Relaxed surfaces of RbAlGeO4 (P31c)

Miller indices refer to the conventional cell with roughly a = 5.3 Å, c = 9.2 Å. A slab's termination, or an adsorbate's site, needn't be the most stable one. Unless it was free, the lattice is the bulk crystal's, which may come from another functional.

A (10-10) slab (6 Al, 6 Ge, 24 O and 6 Rb atoms), relaxed in r2SCAN with the first 18 atoms held:
42
Lattice="5.3337 0 0 0 9.0889 0 0 0 29.7573" pbc="T T F"
O 4.704 0.015 12.565
Rb 2.667 2.276 12.569
O 4.704 4.56 12.573
Rb 2.667 6.82 12.569
Al 0 0.552 14.109
O 0 2.293 14.109
Ge 0 4.031 14.109
O 1.652 0.015 14.335
O 1.645 4.56 14.331
O 4.312 0.015 15.426
O 4.319 4.56 15.422
Al 2.667 5.097 15.648
O 2.667 6.837 15.648
Ge 2.667 8.575 15.648
O 2.037 0.015 17.184
Rb 0 2.276 17.188
O 2.037 4.56 17.192
Rb 0 6.82 17.188
Rb 4.952 5.539 7.378
O 2.19 4.904 7.924
O 2.445 2.32 9.268
Ge 2.583 4.105 9.37
O 4.275 0.046 9.741
Al 2.741 0.77 9.777
O 4.277 4.38 9.782
O 1.607 9.036 10.741
O 1.646 4.503 10.819
Al 5.322 5.027 10.998
O 5.272 6.794 11.019
Ge 5.291 8.509 11.02
O 2.605 2.249 18.738
Ge 2.625 3.965 18.737
Al 2.655 0.482 18.759
O 4.312 9.048 18.938
O 4.274 4.492 19.016
O 1.608 4.59 20.016
Al 0.074 5.315 19.98
O 1.61 8.924 19.975
Ge 5.25 8.65 20.387
O 5.112 6.864 20.49
O 4.857 0.36 21.833
Rb 2.285 0.994 22.379

A (10-10) slab (6 Al, 6 Ge, 24 O and 6 Rb atoms), relaxed in r2SCAN with the first 14 atoms held:
42
Lattice="5.3337 0 0 0 9.0889 0 0 0 28.2216" pbc="T T F"
O 4.704 0.015 12.569
Rb 2.667 2.276 12.573
O 4.704 4.56 12.577
Rb 2.667 6.82 12.573
Al 0 0.552 14.113
O 0 2.293 14.113
Ge 0 4.031 14.113
O 1.652 0.015 14.339
O 1.645 4.56 14.335
O 4.312 0.015 15.43
O 4.319 4.56 15.426
Al 2.667 5.097 15.653
O 2.667 6.837 15.653
Ge 2.667 8.575 15.653
Rb 0.206 6.822 7.927
Rb 0.089 2.281 7.979
O 1.949 4.598 8.015
O 1.91 9.071 8.045
Al 2.652 0.539 9.505
O 2.734 2.292 9.522
Ge 2.648 4.058 9.482
O 4.316 4.57 9.727
O 4.322 9.084 9.73
O 1.667 0.053 10.902
O 1.678 4.511 10.894
Al 0.028 5.086 11.023
Ge 0.023 8.575 11.03
O 0.06 6.834 11.063
Rb 0.008 6.919 16.992
Rb 5.276 2.239 17.11
O 2.031 0.021 17.183
O 2.081 4.579 17.244
Al 2.577 0.521 18.769
O 2.372 2.246 18.81
Ge 2.599 3.95 18.784
O 4.281 0.101 18.956
O 4.297 4.278 19.081
Al 0.049 5.244 19.946
O 1.61 8.75 19.948
O 1.648 4.714 20.036
O 4.907 6.809 20.328
Ge 5.253 8.539 20.265

A (0001) slab (4 Al, 4 Ge, 16 O and 4 Rb atoms), relaxed in r2SCAN with the first 14 atoms held:
28
Lattice="5.3337 0 0 -2.6668 4.6191 0 0 0 32.3545" pbc="T T F"
Rb 0 0 12.494
O 0 3.079 12.511
Ge 0 3.079 14.249
O -1.015 1.766 14.779
O 1.645 2.857 14.779
O -0.63 4.615 14.779
Al 2.667 1.54 15.316
Rb 0 0 17.039
O 2.667 1.54 17.056
Ge 2.667 1.54 18.794
O 2.037 0.004 19.323
O 4.312 1.762 19.323
O 1.652 2.853 19.323
Al 0 3.079 19.86
O 2.667 1.54 7.936
Rb 0 0 7.973
Ge 2.667 1.54 9.658
O 2.029 0.015 10.277
O 4.306 1.749 10.277
O 1.666 2.855 10.277
Al 0 3.079 10.748
Rb 0 0 21.425
O 0 3.079 21.621
Ge 0 3.079 23.352
O -0.991 1.749 23.903
O 1.648 2.886 23.903
O -0.656 4.603 23.903
Al 2.667 1.54 24.037

A (11-20) slab (8 Al, 8 Ge, 32 O and 8 Rb atoms), relaxed in r2SCAN with the first 22 atoms held:
56
Lattice="9.0889 0 0 0 9.2382 0 0 0 26.5604" pbc="T T F"
Rb 2.276 0 11.632
Rb 6.82 0 11.632
Al 5.097 3.079 11.632
O 6.837 3.079 11.632
Ge 8.575 3.079 11.632
Al 0.552 6.159 11.632
O 2.293 6.159 11.632
Ge 4.031 6.159 11.632
O 0.015 2.857 13.277
O 4.56 2.853 13.284
O 0.015 6.385 13.284
O 4.56 6.381 13.277
O 4.56 0.004 13.669
O 0.015 9.234 13.669
Al 0.552 1.54 14.299
O 2.293 1.54 14.299
Ge 4.031 1.54 14.299
Rb 2.276 4.619 14.299
Rb 6.82 4.619 14.299
Al 5.097 7.698 14.299
O 6.837 7.698 14.299
Ge 8.575 7.698 14.299
O 4.551 3.13 8.088
O 0.007 6.108 8.088
O 4.506 0.16 8.377
O 9.05 9.079 8.377
Rb 6.827 4.487 8.668
Rb 2.283 4.752 8.668
Ge 4.027 1.776 8.928
Ge 8.571 7.463 8.928
O 2.232 1.711 8.98
O 6.777 7.527 8.98
Al 0.684 1.116 9.185
Al 5.228 8.122 9.185
O 8.985 1.753 10.555
O 4.44 7.486 10.555
O 4.497 1.746 10.656
O 9.042 7.492 10.656
O 0.058 4.588 11.009
O 4.602 4.65 11.009
O 8.923 1.771 15.842
O 4.378 7.467 15.842
O 4.554 1.842 15.962
O 0.01 7.396 15.962
O 9.018 4.545 16.489
O 4.473 4.693 16.489
Al 5.265 3.22 16.707
Al 0.72 6.018 16.707
Ge 8.63 2.904 17.165
O 6.837 2.991 17.224
O 2.292 6.247 17.224
Ge 4.086 6.334 17.165
Rb 2.009 0.38 17.477
Rb 6.554 8.858 17.477
O 0.357 2.358 18.517
O 4.902 6.88 18.517

A (10-13) slab (10 Al, 10 Ge, 40 O and 10 Rb atoms), relaxed in r2SCAN with the first 26 atoms held:
70
Lattice="5.3337 0 0 2.6668 16.572 0 0 0 28.4692" pbc="T T F"
O 4.704 8.859 12.046
O 1.652 0.115 12.346
O 2.667 12.679 12.263
Rb 5.334 3.741 12.671
Al 5.334 0.22 12.919
O 1.652 7.379 13.017
Ge 2.667 5.991 13.294
Al 5.334 7.863 13.341
O 7.371 15.207 13.317
O 4.312 6.467 13.615
Ge 2.667 13.633 13.717
Rb 2.667 10.095 13.938
O 4.312 13.737 14.281
O 5.334 1.175 14.374
O 2.037 4.997 14.579
O 5.334 8.817 14.796
O 6.985 12.825 14.879
Rb 5.334 16.45 15.205
O 4.319 3.516 15.55
Al 5.334 12.93 15.453
Ge 5.334 2.128 15.828
Al 2.667 4 15.875
O 4.704 11.345 15.85
O 1.645 2.604 16.148
Ge 5.334 9.77 16.25
Rb 5.334 6.233 16.471
O 7.38 15.089 7.791
O 4.692 6.223 7.906
Ge 3.03 13.61 8.116
Rb 2.646 8.136 8.676
O 4.609 14.005 8.714
Rb 5.4 1.218 8.895
Ge 5.28 5.099 8.945
Al 6.139 14.74 8.99
O 1.596 4.76 9.235
O 5.396 9.042 9.297
O 7.255 13.335 9.623
O 4.32 3.922 9.78
O 5.723 16.191 9.876
O 3.342 10.726 10.286
Al 2.659 3.994 10.412
O 2.144 2.295 10.53
Ge 4.892 9.94 10.67
Al 2.177 11.884 10.788
O 5.945 11.261 11.145
Ge 2.759 0.788 11.178
O 4.36 1.089 11.765
Rb 5.159 13.865 11.753
O 2.661 4.877 11.9
O 5.435 14.093 16.816
O 1.601 9.613 16.948
O 4.648 1.048 16.978
O 2.527 5.128 17.164
O 4.287 8.967 17.403
Rb 2.632 12.589 17.97
Al 2.71 8.89 18.193
Ge 5.313 14.852 18.439
O 4.154 16.194 18.378
Al 5.261 0.386 18.456
Ge 2.777 5.487 18.826
O 2.536 7.21 18.885
O 6.747 15.764 18.966
O 4.384 4.865 19.217
Al 5.558 3.649 19.37
O 4.978 13.501 19.443
O 5.377 1.944 19.463
O 2.601 10.074 19.463
O 1.743 4.36 19.735
Rb 5.266 10.718 20.01
Rb 2.693 1.35 20.323
